Relaxed structures: K2Zn3N2Te

Hydrostatic pressure was applied to K2Zn3N2Te. The atoms and the lattice relaxed at each pressure.

K2Zn3N2Te (P6/mmm), unstable to distortion according to a learned potential, relaxed in LDA (Quantum ESPRESSO) (doubtful):
{"group": "P6/mmm", "cell": {"a": 6.154, "c": 5.781}, "sites": [["K", "2d", "1/3", "2/3", 0.5], ["N", "2c", "1/3", "2/3", 0], ["Te", "1b", 0, 0, 0.5], ["Zn", "3f", 0, 0.5, 0]]}

K2Zn3N2Te (P6/mmm), at 0.5 GPa, relaxed in LDA (Quantum ESPRESSO) (doubtful):
{"group": "P6/mmm", "cell": {"a": 6.141, "c": 5.721}, "sites": [["K", "2d", "1/3", "2/3", 0.5], ["N", "2c", "1/3", "2/3", 0], ["Te", "1b", 0, 0, 0.5], ["Zn", "3f", 0, 0.5, 0]]}

K2Zn3N2Te (P6/mmm), at 1 GPa, relaxed in LDA (Quantum ESPRESSO) (doubtful):
{"group": "P6/mmm", "cell": {"a": 6.128, "c": 5.666}, "sites": [["K", "2d", "1/3", "2/3", 0.5], ["N", "2c", "1/3", "2/3", 0], ["Te", "1b", 0, 0, 0.5], ["Zn", "3f", 0, 0.5, 0]]}

K2Zn3N2Te (P6/mmm), at 1.5 GPa, relaxed in LDA (Quantum ESPRESSO):
{"group": "P6/mmm", "cell": {"a": 6.119, "c": 5.626}, "sites": [["K", "2d", "1/3", "2/3", 0.5], ["N", "2c", "1/3", "2/3", 0], ["Te", "1b", 0, 0, 0.5], ["Zn", "3f", 0, 0.5, 0]]}
